Relaxed structures from a DFT study of these cases:
- solid C8H24O12Si8 (SMILES C[Si]12O[Si]3(C)O[Si]4(C)O[Si](C)(O1)O[Si]1(C)O[Si](C)(O2)O[Si](C)(O3)O[Si](C)(O4)O1); molecular crystal, 1 formula unit per primitive cell
- gaseous C8H24O12Si8 (SMILES C[Si]12O[Si]3(C)O[Si]4(C)O[Si](C)(O1)O[Si]1(C)O[Si](C)(O2)O[Si](C)(O3)O[Si](C)(O4)O1); 1 formula unit per primitive cell

They can include metastable forms, forms that only their symmetry keeps from distorting, and reference structures, such as a clean host or a free molecule. Many lattices were held, and may come from another functional.

The crystal (C8H24O12Si8), relaxed in rev-vdW-DF2 with the lattice free:
{"group": "R-3", "cell": {"a": 12.345, "c": 12.904}, "sites": [["C", "6c", 0, 0, 0.3548], ["C", "18f", 0.0027, 0.3058, 0.449], ["H", "18f", 0.0115, 0.7342, 0.1732], ["H", "18f", 0.0169, 0.0907, 0.6152], ["H", "18f", 0.0278, 0.777, 0.5012], ["H", "18f", 0.0363, 0.4231, 0.0488], ["O", "18f", 0.0171, 0.1329, 0.1691], ["O", "18f", 0.0841, 0.5517, 0.6606], ["Si", "6c", 0, 0, 0.2117], ["Si", "18f", 0.0157, 0.2164, 0.0705]]}

A free molecule (8 C, 24 H, 12 O and 8 Si atoms), relaxed in rev-vdW-DF2:
52
pbc="F F F"
H 4.135 -2.113 -2.048
H 2.982 -3.463 -2.206
H 3.026 -2.179 -3.442
H 3.59 -2.218 2.819
H 2.438 -3.569 2.66
H 2.202 -2.339 3.929
H -1.871 -3.828 -2.757
H -1.827 -2.544 -3.993
H -3.216 -2.665 -2.883
H 2.652 2.704 -3.378
H 3.761 2.771 -1.984
H 2.416 3.933 -2.109
H -2.652 -2.704 3.378
H -3.761 -2.771 1.984
H -2.416 -3.933 2.109
H 1.871 3.828 2.757
H 1.827 2.544 3.993
H 3.216 2.665 2.883
H -3.59 2.218 -2.819
H -2.438 3.569 -2.66
H -2.202 2.339 -3.929
H -4.135 2.113 2.048
H -2.982 3.463 2.206
H -3.026 2.179 3.442
O 2.018 -1.745 0.188
O 0.355 -1.845 -1.904
O 2.084 0.182 -1.666
O -0.066 -1.926 1.854
O -1.729 -2.026 -0.237
O 1.664 0.1 2.092
O -1.664 -0.1 -2.092
O 1.729 2.026 0.237
O 0.066 1.926 -1.854
O -2.084 -0.182 1.666
O -0.355 1.845 1.904
O -2.018 1.745 -0.188
C 3.116 -2.383 -2.365
C 2.528 -2.497 2.89
C -2.124 -2.776 -2.96
C 2.712 2.891 -2.295
C -2.712 -2.891 2.295
C 2.124 2.776 2.96
C -2.528 2.497 -2.89
C -3.116 2.383 2.365
Si 1.86 -1.422 -1.412
Si 1.509 -1.49 1.725
Si -1.268 -1.657 -1.767
Si 1.619 1.725 -1.37
Si -1.619 -1.725 1.37
Si 1.268 1.657 1.767
Si -1.509 1.49 -1.725
Si -1.86 1.422 1.412

A free molecule (8 C, 24 H, 12 O and 8 Si atoms), relaxed in rev-vdW-DF2:
52
pbc="F F F"
H 4.117 -2.054 -2.127
H 3.009 -3.45 -2.177
H 2.954 -2.222 -3.468
H 2.176 -2.403 3.896
H 3.592 -2.176 2.838
H 2.506 -3.567 2.587
H -1.943 -3.818 -2.709
H -1.797 -2.576 -3.978
H -3.228 -2.601 -2.917
H 3.752 2.723 -2.049
H 2.446 3.935 -2.055
H 2.575 2.757 -3.386
H -2.575 -2.757 3.386
H -3.752 -2.723 2.049
H -2.446 -3.935 2.055
H 1.943 3.818 2.709
H 1.797 2.576 3.978
H 3.228 2.601 2.917
H -3.592 2.176 -2.838
H -2.506 3.567 -2.587
H -2.176 2.403 -3.896
H -4.117 2.054 2.127
H -3.009 3.45 2.177
H -2.954 2.222 3.468
O 2.097 -1.639 0.181
O 0.338 -1.928 -1.813
O 1.983 0.18 -1.775
O -0.038 -2.015 1.747
O -1.825 -1.931 -0.24
O 1.568 0.084 2.157
O -1.568 -0.084 -2.157
O 1.825 1.931 0.24
O 0.038 2.015 -1.747
O -1.983 -0.18 1.775
O -0.338 1.928 1.813
O -2.097 1.639 -0.181
C 3.096 -2.373 -2.388
C 2.542 -2.502 2.863
C -2.141 -2.763 -2.95
C 2.695 2.892 -2.301
C -2.695 -2.892 2.301
C 2.141 2.763 2.95
C -2.542 2.502 -2.863
C -3.096 2.373 2.388
Si 1.846 -1.415 -1.424
Si 1.516 -1.492 1.707
Si -1.276 -1.648 -1.759
Si 1.607 1.725 -1.372
Si -1.607 -1.725 1.372
Si 1.276 1.648 1.759
Si -1.516 1.492 -1.707
Si -1.846 1.415 1.424
